Relaxed structures from a DFT study of a 5-layer stack of MoS2 in AbA CaC AbA BcB CaC stacking; sites lettered from the bottom, anions in capitals

They can include metastable forms, forms that only their symmetry keeps from distorting, and reference structures, such as a clean host or a free molecule. Many lattices were held, and may come from another functional.

A free-standing sheet (5 Mo and 10 S atoms), relaxed in r2SCAN+rVV10:
15
Lattice="2.7463 -1.5856 0 2.7463 1.5856 0 0 0 43" pbc="T T F"
S 0 0 7.512
Mo 1.831 0 9.071
S 0 0 10.629
S 3.662 0 13.732
Mo 0 0 15.29
S 3.662 0 16.849
S 0 0 19.942
Mo 1.831 0 21.5
S 0 0 23.059
S 1.831 0 26.152
Mo 3.662 0 27.709
S 1.831 0 29.268
S 3.662 0 32.371
Mo 0 0 33.929
S 3.662 0 35.487

A free-standing sheet (5 Mo and 10 S atoms), relaxed in rev-vdW-DF2:
15
Lattice="2.7394 -1.5816 0 2.7394 1.5816 0 0 0 43" pbc="T T F"
S 0 0 7.603
Mo 1.826 0 9.175
S 0 0 10.746
S 3.653 0 13.766
Mo 0 0 15.338
S 3.653 0 16.91
S 0 0 19.929
Mo 1.826 0 21.5
S 0 0 23.073
S 1.826 0 26.09
Mo 3.653 0 27.661
S 1.826 0 29.234
S 3.653 0 32.253
Mo 0 0 33.824
S 3.653 0 35.396

A free-standing sheet (5 Mo and 10 S atoms), relaxed in optB86b-vdW:
15
Lattice="2.7376 -1.5805 0 2.7376 1.5805 0 0 0 43" pbc="T T F"
S 0 0 7.567
Mo 1.825 0 9.139
S 0 0 10.711
S 3.65 0 13.748
Mo 0 0 15.321
S 3.65 0 16.893
S 0 0 19.929
Mo 1.825 0 21.5
S 0 0 23.073
S 1.825 0 26.108
Mo 3.65 0 27.679
S 1.825 0 29.252
S 3.65 0 32.288
Mo 0 0 33.86
S 3.65 0 35.432

A free-standing sheet (5 Mo and 10 S atoms), relaxed in LDA:
15
Lattice="2.7023 -1.5602 0 2.7023 1.5602 0 0 0 43" pbc="T T F"
S 0 0 7.919
Mo 1.802 0 9.477
S 0 0 11.035
S 3.603 0 13.926
Mo 0 0 15.485
S 3.603 0 17.043
S 0 0 19.943
Mo 1.802 0 21.5
S 0 0 23.06
S 1.802 0 25.958
Mo 3.603 0 27.515
S 1.802 0 29.075
S 3.603 0 31.964
Mo 0 0 33.522
S 3.603 0 35.08
